Relaxed structures from a DFT study of interstitial H near the interface of SiO2 on Si(001) (model 2)

They can include metastable forms and reference structures, such as a clean host or a free molecule. Learned potentials proposed many of the starting structures, and made any amorphous part.

A periodic cell (H13O168Si334, charge +1), relaxed in HSE06:
515
Lattice="12.1738 12.1738 0 -12.1738 12.1738 0 0.0833 -0.0539 29.9199" pbc="T T T"
H -0.067 8.155 0.054
H -0.046 20.359 0.082
Si -3.132 6.976 0.238
Si -3.103 19.141 0.221
H -3.946 10.994 0.284
Si 7.029 10.748 0.546
Si 4.096 5.252 0.665
O 7.845 7.922 0.7
O -4.289 8.051 0.655
Si -5.517 10.685 0.693
Si 4.094 17.432 0.683
Si -11.252 12.575 0.848
Si 1.016 12.608 0.85
O -3.533 17.747 0.923
O -3.664 5.669 1.022
Si -2.139 3.037 1.099
O 3.861 6.799 1.064
Si -1.013 7.729 1.1
H -8.671 13.457 1.097
Si -2.149 15.206 1.099
O 3.88 18.983 1.086
Si -1.015 19.943 1.111
Si 0.01 4.095 1.23
O -10.132 11.431 1.182
O 2.1 11.437 1.17
H 3.529 13.414 1.16
Si 4.919 13.933 1.243
Si -7.285 13.979 1.226
Si -0.002 16.27 1.227
Si 10.898 11.649 1.292
Si -1.147 11.654 1.386
O 2.985 9.095 1.906
O 3.004 21.286 1.92
Si -4.892 8.802 2.003
Si 7.31 8.847 1.959
Si 6.151 12.222 2.227
Si 1.119 2.336 2.31
Si -3.462 4.613 2.257
Si -6.131 12.284 2.311
Si 1.133 14.532 2.315
Si -3.446 16.792 2.251
Si 3.541 7.644 2.422
Si 4.737 15.937 2.378
Si -7.453 15.961 2.387
Si 3.527 19.822 2.439
Si -0.123 6.057 2.485
Si -1.175 9.611 2.494
Si -9.686 10.56 2.49
Si 2.534 10.558 2.48
Si -2.28 13.337 2.472
Si 9.908 13.346 2.495
Si -0.136 18.245 2.475
Si -1.195 21.833 2.493
Si 5.584 8.004 3.516
Si -5.445 16.46 3.543
Si -6.611 7.969 3.554
Si -3.153 9.194 3.644
Si 9.019 9.192 3.64
Si 4.365 11.493 3.636
Si 6.73 16.435 3.56
Si 2.943 3.009 3.689
Si 1.794 6.675 3.714
Si -7.885 11.502 3.691
Si -4.257 12.824 3.65
Si 7.927 12.834 3.651
Si 2.962 15.184 3.694
Si 1.779 18.847 3.716
Si -1.906 5.454 3.837
Si 0.643 10.216 3.843
Si -1.908 17.643 3.838
Si -0.536 1.816 3.887
Si -0.542 13.986 3.871
Si 0.616 22.391 3.853
Si -6.05 6.103 4.93
Si 6.125 6.132 4.908
Si -7.24 9.709 5.044
Si 4.941 9.71 5.032
Si -3.692 10.994 5.039
Si 8.487 10.997 5.033
Si 3.676 13.337 4.983
Si -8.525 13.361 5.016
Si 7.3 14.644 5.008
Si -4.873 14.659 4.99
Si 2.383 4.838 5.062
Si -2.544 7.344 5.056
Si 0.038 12.106 5.128
Si 2.386 17.012 5.061
Si -2.544 19.532 5.06
Si 0.037 24.284 5.141
Si -1.207 3.655 5.174
Si 1.224 8.423 5.182
Si -1.211 15.831 5.16
Si 1.212 20.597 5.183
Si 4.286 5.479 6.313
Si 4.28 17.645 6.327
Si -4.322 6.7 6.421
Si -0.678 7.888 6.438
Si -9.081 9.087 6.419
Si 3.104 9.093 6.412
Si -5.477 10.359 6.425
Si 6.702 10.358 6.417
Si -1.841 11.541 6.412
Si 10.329 11.539 6.415
Si -10.303 12.744 6.442
Si 1.887 12.738 6.416
Si -6.69 14.009 6.359
Si 5.48 14 6.363
Si -3.068 15.206 6.428
Si 9.106 15.205 6.436
Si -4.324 18.878 6.415
Si -0.681 20.06 6.446
Si 0.611 4.272 6.498
Si 0.61 16.441 6.489
Si -6.083 12.191 7.745
Si 6.09 12.183 7.746
Si -7.294 15.838 7.722
Si 4.876 15.827 7.728
Si 1.239 2.405 7.788
Si -3.675 4.869 7.774
Si -0.038 6.091 7.823
Si 3.677 7.269 7.75
Si -4.899 8.527 7.779
Si 7.276 8.529 7.777
Si -1.241 9.727 7.784
Si -9.698 10.92 7.781
Si 2.477 10.92 7.773
Si -2.44 13.369 7.764
Si 9.734 13.367 7.769
Si 1.246 14.57 7.771
Si -3.678 17.046 7.767
Si -0.038 18.259 7.822
Si 3.674 19.441 7.757
Si -1.24 21.902 7.789
Si -0.598 1.778 9.127
Si 3.066 3.038 9.119
Si 1.83 6.715 9.122
Si -6.715 7.915 9.138
Si 5.461 7.916 9.135
Si -3.068 9.119 9.129
Si 9.106 9.117 9.129
Si 0.618 10.332 9.113
Si -7.887 11.573 9.122
Si 4.285 11.571 9.12
Si -4.255 12.758 9.112
Si 7.917 12.756 9.113
Si -0.592 13.95 9.117
Si 3.061 15.207 9.119
Si -5.489 16.423 9.128
Si 6.683 16.421 9.13
Si 1.826 18.885 9.124
Si 0.617 22.504 9.119
Si -1.858 5.46 9.16
Si -1.86 17.631 9.156
Si -1.233 3.599 10.466
Si 2.441 4.875 10.454
Si -6.077 6.098 10.476
Si 6.098 6.099 10.475
Si -2.45 7.316 10.491
Si 1.224 8.536 10.503
Si -7.306 9.759 10.488
Si 4.866 9.757 10.487
Si -3.649 10.946 10.488
Si 8.525 10.945 10.489
Si 0.018 12.132 10.506
Si -8.508 13.378 10.492
Si 3.664 13.374 10.492
Si -4.887 14.563 10.463
Si 7.286 14.561 10.464
Si -1.232 15.77 10.459
Si 2.439 17.045 10.455
Si -2.45 19.488 10.489
Si 1.223 20.707 10.506
Si 0.018 24.306 10.511
Si 0.601 4.25 11.781
Si 4.273 5.482 11.811
Si -4.265 6.73 11.849
Si -0.629 7.939 11.848
Si -5.481 10.369 11.836
Si 6.693 10.368 11.834
Si -3.057 15.13 11.806
Si 9.115 15.132 11.809
Si 0.598 16.422 11.781
Si 4.271 17.655 11.811
Si -4.265 18.903 11.848
Si -0.631 20.111 11.849
Si -9.132 9.188 11.861
Si 3.042 9.187 11.86
Si -1.811 11.499 11.864
Si 10.362 11.499 11.867
Si -10.316 12.738 11.87
Si 1.856 12.736 11.868
Si -6.689 13.962 11.863
Si 5.484 13.962 11.861
Si 1.248 2.442 13.127
Si -3.673 4.821 13.081
Si -0.051 6.069 13.119
Si 3.688 7.337 13.13
Si 1.247 14.613 13.125
Si -3.672 16.994 13.079
Si -0.052 18.241 13.12
Si 3.687 19.511 13.129
Si -4.824 8.603 13.208
Si 7.35 8.602 13.208
Si -2.464 13.305 13.198
Si 9.71 13.306 13.201
Si -7.269 15.83 13.164
Si 4.905 15.83 13.162
Si -1.192 9.721 13.314
Si -9.744 10.944 13.342
Si 2.43 10.943 13.34
Si -6.141 12.124 13.258
Si 6.033 12.123 13.255
Si -1.192 21.894 13.315
Si -0.575 1.792 14.433
Si -1.901 5.419 14.449
Si 1.801 6.74 14.363
Si -0.576 13.963 14.43
Si -1.902 17.592 14.449
Si 1.8 18.915 14.362
Si 3.083 3.037 14.481
Si -6.657 7.961 14.496
Si 5.518 7.96 14.495
Si 3.082 15.21 14.478
Si -5.429 16.434 14.514
Si 6.743 16.437 14.513
Si -4.301 12.686 14.585
Si 7.871 12.687 14.584
Si -3.039 9.165 14.688
Si 9.135 9.165 14.688
Si -7.908 11.498 14.742
Si 4.267 11.496 14.738
Si 0.602 10.344 14.756
Si 0.601 22.519 14.758
Si 2.547 4.983 15.666
Si 2.549 17.157 15.661
Si -1.2 3.594 15.76
Si -5.816 6.203 15.791
Si -2.772 7.109 15.844
Si -4.771 14.609 15.837
Si 7.401 14.611 15.833
Si -1.201 15.765 15.757
Si -5.815 18.376 15.79
Si -2.772 19.283 15.845
Si -8.51 13.46 15.944
Si 3.667 13.457 15.938
Si -0.019 0.148 15.999
Si 1.16 8.345 15.959
Si -0.019 12.319 15.996
Si 1.158 20.518 15.96
Si -7.314 9.565 16.103
Si 4.861 9.565 16.102
Si -3.684 10.981 16.142
Si 8.49 10.982 16.14
O -4.303 6.654 16.406
O -4.303 18.827 16.407
Si 0.615 4.483 16.922
Si 0.617 16.654 16.914
Si 4.231 6.034 16.995
Si 4.229 18.207 16.995
Si -0.691 7.282 17.105
Si -0.691 19.451 17.107
Si -2.064 12.443 17.223
Si 10.106 12.448 17.22
Si -6.611 14.162 17.177
Si 5.563 14.162 17.174
Si -2.819 14.768 17.164
Si 9.351 14.771 17.162
Si 3.213 8.214 17.271
Si -10.382 13.101 17.328
Si 1.796 13.095 17.32
Si 3.211 20.387 17.269
Si -5.426 9.963 17.529
Si 6.75 9.962 17.526
O -0.057 5.847 17.561
O -0.055 18.015 17.556
O -6.85 15.516 18.042
O 5.315 15.514 18.041
H -10.011 11.976 18.222
H 2.163 11.971 18.215
O -6.171 13.024 18.239
O 6.01 13.025 18.233
Si 1.469 3.019 18.493
O -0.844 8.059 18.513
Si 1.469 15.184 18.479
O -0.844 20.218 18.521
O -3.048 3.357 18.623
O -3.039 15.531 18.624
Si 4.282 4.41 18.667
Si 4.275 16.581 18.667
O 2.999 8.493 18.88
O 2.999 20.67 18.879
O 2.905 3.616 18.998
Si -6.152 11.613 19.006
Si 6.024 11.613 18.999
O 2.898 15.79 19
O 9.957 10.162 19.133
O -2.231 10.159 19.151
Si -4.889 8.405 19.343
Si 7.283 8.41 19.346
O -3.338 7.864 19.425
Si -1.666 11.655 19.382
Si 10.507 11.661 19.377
O -3.338 20.047 19.431
O -5.913 7.136 19.488
O 6.264 7.137 19.492
Si -1.919 8.638 19.541
Si -1.916 20.817 19.54
O -7.632 11.371 19.628
O 4.539 11.367 19.608
O 0.506 2.969 19.794
O -0.101 11.695 19.846
O 0.49 15.117 19.767
O -0.1 23.887 19.839
O 4.888 4.945 20.065
O 4.885 17.116 20.064
O -5.102 11.704 20.239
O 7.07 11.703 20.235
Si -3.256 15.379 20.225
Si 8.914 15.377 20.224
Si 2.949 8.315 20.489
O -4.265 14.155 20.502
O 7.908 14.152 20.505
Si 2.946 20.486 20.487
Si 5.394 6.364 20.638
H -5.115 9.226 20.554
H 7.052 9.232 20.554
O -2.518 12.238 20.63
O 9.652 12.231 20.629
Si 5.391 18.536 20.634
O -9.833 12.195 20.805
O 2.341 12.196 20.787
O -1.842 2.881 20.918
O 1.455 7.898 20.947
O -1.842 15.056 20.927
O 1.453 20.07 20.944
O -3.908 4.494 20.964
O 4.085 7.262 20.989
O -1.185 8.649 20.968
Si -8.515 11.259 20.968
Si 3.664 11.264 20.954
Si -4.041 12.639 21.007
Si 8.129 12.635 21.008
O -3.904 16.671 20.964
O 4.082 19.434 20.986
O -1.183 20.841 20.968
Si -0.263 2.769 21.187
O -8.93 9.725 21.192
O 3.249 9.73 21.188
Si -11.414 12.12 21.16
Si 0.767 12.115 21.159
Si -0.26 14.936 21.172
Si 0.037 7.908 21.725
Si 0.034 20.088 21.72
O 0.194 1.33 21.756
O -0.448 6.378 21.84
O 0.195 13.5 21.75
O -0.459 18.558 21.818
O -5.846 5.991 21.912
O -5.844 18.162 21.915
O -7.626 11.685 22.242
O 4.559 11.71 22.213
O 0.103 3.853 22.307
O 0.656 10.999 22.295
O 0.13 16.034 22.27
Si -4.813 16.958 22.286
Si 7.36 16.963 22.287
O 0.633 23.17 22.286
H -4.222 12.502 22.454
H 7.949 12.498 22.455
O -5.574 15.585 22.72
O 6.599 15.599 22.738
Si -0.16 17.457 22.943
Si -0.158 5.285 22.976
O 0.13 8.647 23.174
O 0.131 20.82 23.174
Si 0.04 22.394 23.548
O -3.905 5.223 23.565
Si 0.059 10.22 23.553
O -3.913 17.375 23.575
O 1.176 5.757 23.733
Si 4.614 12.179 23.749
O -7.18 13.737 23.736
O 4.98 13.744 23.728
O 1.157 17.941 23.719
O 10.704 10.743 23.797
O -1.458 10.755 23.781
Si -7.554 12.176 23.766
O -1.35 17.458 24.017
O -1.346 5.31 24.056
Si -6.029 14.807 24.063
Si 6.114 14.823 24.073
O 3.166 11.902 24.415
O -8.999 11.943 24.46
Si -2.749 4.804 24.624
O -6.451 11.392 24.637
O 5.725 11.399 24.605
Si -2.742 16.975 24.625
O -2.625 3.193 24.761
O 8.205 10.623 24.773
O -4.807 14.002 24.773
O 7.33 14.05 24.826
O -2.615 15.366 24.796
O 6.305 8.878 24.946
O 0.973 10.507 24.869
O -3.954 10.649 24.854
O 0.957 22.708 24.856
O 3.273 5.13 25.011
O 5.615 6.334 24.97
O -5.836 8.886 25.01
Si -2.423 11.106 25.026
Si 9.716 11.099 25.024
O 3.233 17.416 25.037
O 5.612 18.534 24.965
O -6.622 15.897 25.077
O 5.468 15.921 25.054
Si 1.698 5.358 25.189
O -2.481 12.718 25.245
O 9.647 12.715 25.217
Si 1.645 17.567 25.193
Si 6.722 10.385 25.341
Si -5.445 10.401 25.391
Si -3.336 14.084 25.444
Si 8.828 14.097 25.444
Si 4.78 5.054 25.51
Si -9.806 11.002 25.486
Si 2.406 10.972 25.482
Si 4.744 17.274 25.494
O 0.977 3.964 25.628
O 0.991 16.136 25.622
Si -6.144 7.597 25.911
Si 6.052 7.595 25.876
O -8.917 9.72 25.9
O 3.303 9.691 25.892
O -3.007 5.486 26.078
O -2.96 17.677 26.071
O 1.376 6.58 26.202
O -1.805 10.178 26.201
O 10.296 10.202 26.235
O 1.238 18.773 26.197
H -9.053 13.711 26.637
O -9.296 14.636 26.595
O 2.925 14.614 26.578
O 7.396 7.281 26.712
Si 1.329 2.884 26.783
O -4.84 7.239 26.791
O 0.474 13.723 26.847
Si 1.397 15.079 26.783
O 0.385 1.542 26.871
O -7.367 7.905 26.921
O 4.866 7.896 26.929
O -10.03 11.836 26.862
O 2.189 11.762 26.874
O 6.661 10.549 26.97
O -5.551 10.573 27.028
O -3.479 14.356 27.033
O 8.762 14.386 27.029
O 4.778 5.119 27.122
O 4.748 17.323 27.11
H 3.646 14.821 27.18
Si -3.917 6.018 27.304
Si -8.505 8.972 27.28
Si 3.748 8.986 27.288
Si -3.871 18.25 27.279
O -0.085 8.461 27.429
Si -0.934 9.834 27.493
O -0.207 20.646 27.491
Si 1.157 7.388 27.579
Si 1.038 19.579 27.583
Si -1.072 22.03 27.576
Si -11.307 12.39 27.7
Si 0.956 12.401 27.677
O -0.098 11.18 27.848
O 7.304 16.969 27.792
O -4.826 17.051 27.802
O 2.371 20.446 27.922
O -0.138 23.325 27.859
O 2.461 8.273 27.953
O -6.524 15.078 28.109
O 5.416 15.084 28.103
O 1.111 3.681 28.155
O 1.162 15.859 28.162
Si -6.35 16.68 28.168
Si 5.764 16.672 28.163
O -7.83 10.025 28.326
O 4.43 10.042 28.319
O -6.819 12.462 28.305
O 5.488 12.459 28.285
Si -6.455 10.88 28.356
Si 5.836 10.865 28.355
O 9.307 12.339 28.53
O -2.657 12.366 28.468
Si -3.295 13.867 28.538
Si 8.869 13.896 28.547
O -3.003 18.823 28.528
O -3.048 6.58 28.559
O 0.926 6.264 28.732
O -2.031 9.775 28.727
O 0.871 18.437 28.734
O -2.18 21.968 28.775
Si -6.293 13.809 29.062
Si 5.853 13.837 29.056
O -10.92 12.883 29.19
O 1.293 12.895 29.185
Si 1.303 4.771 29.305
O -4.692 13.656 29.311
O 7.446 13.974 29.299
Si 1.289 16.961 29.311
O -2.327 2.671 29.413
O -2.41 14.883 29.416
Si -2.34 11.17 29.486
Si 9.393 11.099 29.606
O -6.694 17.284 29.619
O 5.462 17.301 29.61
O 2.863 4.715 29.776
O 2.846 16.929 29.797
